Relaxed structures from a DFT study of Al(CH3CH(CH2)CH3)Cl adsorbed on Al/Ni-terminated NiAl(110)

They can include metastable forms and reference structures, such as a clean host or a free molecule. Learned potentials proposed many of the starting structures, and made any amorphous part.

A slab (Al33C4ClH9Ni32), relaxed in rev-vdW-DF2 with the first 32 atoms held:
79
Lattice="9.9787 0 0 -3.3262 9.408 0 0 0 25" pbc="T T F"
Ni 0 0 6
Al 2.495 0 6
Ni 4.989 0 6
Al 7.484 0 6
Al -0.832 2.352 6
Ni 1.663 2.352 6
Al 4.158 2.352 6
Ni 6.652 2.352 6
Ni -1.663 4.704 6
Al 0.832 4.704 6
Ni 3.326 4.704 6
Al 5.821 4.704 6
Al -2.495 7.056 6
Ni 0 7.056 6
Al 2.495 7.056 6
Ni 4.989 7.056 6
Al 0.832 1.176 8.037
Ni 3.326 1.176 8.037
Al 5.821 1.176 8.037
Ni 8.316 1.176 8.037
Ni 0 3.528 8.037
Al 2.495 3.528 8.037
Ni 4.989 3.528 8.037
Al 7.484 3.528 8.037
Al -0.832 5.88 8.037
Ni 1.663 5.88 8.037
Al 4.158 5.88 8.037
Ni 6.653 5.88 8.037
Ni -1.663 8.232 8.037
Al 0.832 8.232 8.037
Ni 3.326 8.232 8.037
Al 5.821 8.232 8.037
Al 4.163 2.349 10.038
Ni 6.655 2.339 10.034
Ni 1.665 2.363 10.033
Ni -1.649 4.705 10.032
Ni 3.319 4.705 10.027
Al -2.491 7.051 10.037
Al 2.497 7.054 10.037
Ni 4.985 7.06 10.03
Ni 6.644 9.406 10.03
Al 2.485 0.008 10.061
Al -0.828 2.351 10.068
Al 0.835 4.709 10.076
Al 5.838 4.691 10.052
Ni 0.02 7.067 10.068
Ni 1.661 9.383 10.07
Al 4.154 9.404 10.073
Ni 3.332 1.219 11.957
Ni 8.321 1.172 11.993
Ni 0.007 3.525 11.996
Ni 4.998 3.49 11.968
Ni 1.724 5.934 12.027
Ni 6.687 5.885 11.967
Ni -1.703 8.212 11.955
Ni 3.3 8.159 12.03
Al 4.223 5.828 12.074
Al 0.835 1.174 12.16
Al 5.838 1.153 12.166
Al 2.496 3.549 12.174
Al 7.494 3.522 12.161
Al -0.807 5.871 12.163
Al 5.803 8.229 12.159
Al 0.754 8.285 12.256
Al 2.558 7.055 14.088
H 5.337 5.916 14.552
Cl 0.769 8.251 14.807
H 5.219 8.365 15.15
C 5.027 6.223 15.577
C 3.492 6.267 15.645
H 3.085 5.239 15.723
H 6.724 7.597 15.716
C 5.63 7.604 15.837
H 5.23 4.171 16.292
H 6.714 5.145 16.453
C 5.615 5.175 16.526
H 3.167 6.795 16.56
H 5.401 7.936 16.863
H 5.349 5.405 17.571

A slab (Al33C4ClH9Ni32), relaxed in rev-vdW-DF2 with the first 32 atoms held:
79
Lattice="9.9787 0 0 -3.3262 9.408 0 0 0 25" pbc="T T F"
Ni 0 0 6
Al 2.495 0 6
Ni 4.989 0 6
Al 7.484 0 6
Al -0.832 2.352 6
Ni 1.663 2.352 6
Al 4.158 2.352 6
Ni 6.652 2.352 6
Ni -1.663 4.704 6
Al 0.832 4.704 6
Ni 3.326 4.704 6
Al 5.821 4.704 6
Al -2.495 7.056 6
Ni 0 7.056 6
Al 2.495 7.056 6
Ni 4.989 7.056 6
Al 0.832 1.176 8.037
Ni 3.326 1.176 8.037
Al 5.821 1.176 8.037
Ni 8.316 1.176 8.037
Ni 0 3.528 8.037
Al 2.495 3.528 8.037
Ni 4.989 3.528 8.037
Al 7.484 3.528 8.037
Al -0.832 5.88 8.037
Ni 1.663 5.88 8.037
Al 4.158 5.88 8.037
Ni 6.653 5.88 8.037
Ni -1.663 8.232 8.037
Al 0.832 8.232 8.037
Ni 3.326 8.232 8.037
Al 5.821 8.232 8.037
Ni 9.97 -0.001 10.029
Ni 6.654 2.341 10.034
Ni 1.664 2.364 10.033
Al 4.163 2.35 10.039
Ni -1.65 4.706 10.033
Ni 3.319 4.705 10.027
Al -2.492 7.051 10.038
Al 2.496 7.054 10.036
Ni 4.984 7.061 10.029
Al 2.485 0.008 10.061
Al -0.829 2.352 10.068
Al 0.834 4.71 10.076
Al 5.838 4.693 10.052
Ni 0.02 7.068 10.068
Ni 1.66 9.384 10.068
Al 4.154 9.406 10.071
Ni 3.33 1.219 11.958
Ni 8.32 1.173 11.992
Ni 0.006 3.526 11.996
Ni 4.999 3.493 11.97
Ni 1.723 5.935 12.027
Ni 6.685 5.885 11.971
Ni -1.703 8.214 11.956
Ni 3.299 8.162 12.024
Al 4.223 5.828 12.075
Al 0.834 1.175 12.161
Al 5.837 1.154 12.164
Al 2.495 3.55 12.174
Al 7.493 3.523 12.163
Al -0.808 5.872 12.164
Al 5.802 8.231 12.157
Al 0.755 8.286 12.259
Al 2.569 7.054 14.085
H 5.488 6.275 14.626
Cl 0.785 8.248 14.813
H 4.948 8.672 15.182
H 3.341 5.22 15.624
C 3.563 6.305 15.627
C 5.085 6.529 15.632
C 5.429 7.993 15.909
H 6.515 8.167 15.862
H 5.592 4.544 16.389
C 5.792 5.601 16.624
H 6.883 5.754 16.603
H 3.12 6.709 16.555
H 5.08 8.287 16.913
H 5.441 5.791 17.652

A slab (Al33C4ClH9Ni32), relaxed in rev-vdW-DF2 with the first 32 atoms held:
79
Lattice="9.9787 0 0 -3.3262 9.408 0 0 0 25" pbc="T T F"
Ni 0 0 6
Al 2.495 0 6
Ni 4.989 0 6
Al 7.484 0 6
Al -0.832 2.352 6
Ni 1.663 2.352 6
Al 4.158 2.352 6
Ni 6.652 2.352 6
Ni -1.663 4.704 6
Al 0.832 4.704 6
Ni 3.326 4.704 6
Al 5.821 4.704 6
Al -2.495 7.056 6
Ni 0 7.056 6
Al 2.495 7.056 6
Ni 4.989 7.056 6
Al 0.832 1.176 8.037
Ni 3.326 1.176 8.037
Al 5.821 1.176 8.037
Ni 8.316 1.176 8.037
Ni 0 3.528 8.037
Al 2.495 3.528 8.037
Ni 4.989 3.528 8.037
Al 7.484 3.528 8.037
Al -0.832 5.88 8.037
Ni 1.663 5.88 8.037
Al 4.158 5.88 8.037
Ni 6.653 5.88 8.037
Ni -1.663 8.232 8.037
Al 0.832 8.232 8.037
Ni 3.326 8.232 8.037
Al 5.821 8.232 8.037
Ni 9.974 0.004 10.03
Ni 1.653 2.35 10.03
Ni 3.327 4.715 10.033
Al 5.826 4.702 10.038
Ni 8.318 4.691 10.034
Ni 0.014 7.057 10.032
Ni 4.982 7.057 10.027
Al -0.829 9.403 10.037
Al 4.16 9.406 10.037
Ni 5.009 0.011 10.067
Ni 6.65 2.328 10.07
Al 9.143 2.348 10.074
Al 4.148 2.36 10.061
Al 0.835 4.703 10.068
Al -2.478 7.043 10.052
Al 2.497 7.061 10.074
Ni 8.288 1.101 12.031
Ni 3.285 1.156 11.955
Ni 0.005 3.525 11.993
Ni 4.995 3.572 11.957
Ni 6.661 5.843 11.968
Ni 1.67 5.878 11.995
Ni -1.629 8.237 11.967
Ni 3.384 8.284 12.024
Al 5.886 8.181 12.075
Al 0.813 1.173 12.161
Al 2.498 3.526 12.16
Al 7.501 3.505 12.166
Al -0.822 5.874 12.161
Al 4.159 5.901 12.174
Al 0.856 8.223 12.164
Al 5.743 1.23 12.256
Al 4.208 9.393 14.087
H 6.991 8.257 14.573
Cl 5.758 1.198 14.806
H 0.189 1.298 15.16
C 5.13 8.59 15.644
C 6.667 8.564 15.593
H 4.734 7.558 15.703
H 1.693 0.549 15.753
C 0.597 0.544 15.857
H 6.879 6.518 16.324
H -1.626 7.505 16.495
C 7.253 7.527 16.556
H 4.789 9.103 16.561
H 0.349 0.878 16.878
H 6.973 7.761 17.596

A slab (Al33C4ClH9Ni32), relaxed in rev-vdW-DF2 with the first 32 atoms held:
79
Lattice="9.9787 0 0 -3.3262 9.408 0 0 0 25" pbc="T T F"
Ni 0 0 6
Al 2.495 0 6
Ni 4.989 0 6
Al 7.484 0 6
Al -0.832 2.352 6
Ni 1.663 2.352 6
Al 4.158 2.352 6
Ni 6.652 2.352 6
Ni -1.663 4.704 6
Al 0.832 4.704 6
Ni 3.326 4.704 6
Al 5.821 4.704 6
Al -2.495 7.056 6
Ni 0 7.056 6
Al 2.495 7.056 6
Ni 4.989 7.056 6
Al 0.832 1.176 8.037
Ni 3.326 1.176 8.037
Al 5.821 1.176 8.037
Ni 8.316 1.176 8.037
Ni 0 3.528 8.037
Al 2.495 3.528 8.037
Ni 4.989 3.528 8.037
Al 7.484 3.528 8.037
Al -0.832 5.88 8.037
Ni 1.663 5.88 8.037
Al 4.158 5.88 8.037
Ni 6.653 5.88 8.037
Ni -1.663 8.232 8.037
Al 0.832 8.232 8.037
Ni 3.326 8.232 8.037
Al 5.821 8.232 8.037
Ni 1.665 2.341 10.035
Al -0.826 2.352 10.038
Ni 6.653 2.365 10.034
Al 0.847 4.692 10.05
Ni 3.338 4.704 10.033
Ni 8.311 4.707 10.029
Al 2.497 7.05 10.036
Al -2.493 7.054 10.037
Ni -0.008 7.06 10.031
Ni 1.653 9.405 10.029
Al 7.473 0.009 10.061
Al 4.161 2.35 10.068
Al 5.825 4.71 10.077
Ni 5.011 7.068 10.071
Al -0.835 9.406 10.07
Ni 6.649 9.385 10.068
Ni 3.331 1.168 11.993
Ni 8.321 1.224 11.955
Ni 0.012 3.494 11.97
Ni 4.997 3.523 11.996
Ni 1.698 5.878 11.966
Ni 6.716 5.936 12.029
Ni -1.689 8.165 12.023
Ni 3.284 8.21 11.951
Al -0.762 5.829 12.087
Al 0.848 1.154 12.164
Al 5.824 1.172 12.159
Al 2.506 3.52 12.163
Al 7.485 3.552 12.175
Al 4.183 5.869 12.16
Al 0.814 8.223 12.16
Al 5.743 8.287 12.255
Al -2.416 7.076 14.083
Cl 5.728 8.256 14.765
H 0.485 8.19 14.969
H -1.001 5.405 15.366
H 1.185 6.623 15.448
C -1.547 6.31 15.691
C 0.682 7.526 15.83
H -1.54 9.132 16.159
H 7.582 5.948 16.304
H 1.384 8.056 16.492
C -0.623 7.193 16.552
C -1.317 8.475 17.017
H -0.36 6.609 17.456
H -2.268 8.262 17.529
H -0.676 9.043 17.708

A slab (Al33C4ClH9Ni32), relaxed in rev-vdW-DF2 with the first 32 atoms held:
79
Lattice="9.9787 0 0 -3.3262 9.408 0 0 0 25" pbc="T T F"
Ni 0 0 6
Al 2.495 0 6
Ni 4.989 0 6
Al 7.484 0 6
Al -0.832 2.352 6
Ni 1.663 2.352 6
Al 4.158 2.352 6
Ni 6.652 2.352 6
Ni -1.663 4.704 6
Al 0.832 4.704 6
Ni 3.326 4.704 6
Al 5.821 4.704 6
Al -2.495 7.056 6
Ni 0 7.056 6
Al 2.495 7.056 6
Ni 4.989 7.056 6
Al 0.832 1.176 8.037
Ni 3.326 1.176 8.037
Al 5.821 1.176 8.037
Ni 8.316 1.176 8.037
Ni 0 3.528 8.037
Al 2.495 3.528 8.037
Ni 4.989 3.528 8.037
Al 7.484 3.528 8.037
Al -0.832 5.88 8.037
Ni 1.663 5.88 8.037
Al 4.158 5.88 8.037
Ni 6.653 5.88 8.037
Ni -1.663 8.232 8.037
Al 0.832 8.232 8.037
Ni 3.326 8.232 8.037
Al 5.821 8.232 8.037
Ni 5 0.003 10.029
Ni 6.66 2.348 10.03
Al 4.155 2.358 10.036
Al 9.145 2.354 10.037
Ni -1.658 4.701 10.029
Ni 3.315 4.704 10.033
Ni -0.001 7.044 10.034
Ni 4.987 7.068 10.035
Al 7.479 7.056 10.038
Ni 0.004 0.023 10.068
Al 7.488 0.003 10.071
Ni 1.642 2.34 10.071
Al 0.829 4.699 10.075
Al 5.805 4.716 10.05
Al 2.491 7.058 10.068
Al -0.821 9.399 10.061
Ni 3.369 1.198 11.952
Ni 8.343 1.245 12.025
Ni -0.062 3.474 12.026
Ni 4.955 3.529 11.967
Ni 1.656 5.884 11.995
Ni 6.64 5.914 11.97
Ni -1.669 8.185 11.955
Ni 3.321 8.24 11.993
Al 7.414 3.579 12.085
Al 5.839 1.185 12.162
Al 2.47 3.539 12.16
Al -0.833 5.857 12.175
Al 4.147 5.889 12.163
Al 0.828 8.236 12.159
Al 5.804 8.254 12.164
Al 0.91 1.121 12.256
Al 9.078 2.348 14.082
Cl 0.92 1.159 14.772
H 6.309 1.088 15.053
H 7.605 4.011 15.291
H 5.492 2.634 15.401
C 8.192 3.15 15.664
C 6.047 1.8 15.858
H -0.953 3.583 16.25
H 8.362 0.379 16.365
H 5.367 1.273 16.547
C 7.309 2.278 16.576
C 8.076 1.09 17.16
H 6.986 2.914 17.424
H 8.999 1.41 17.666
H 7.46 0.541 17.887
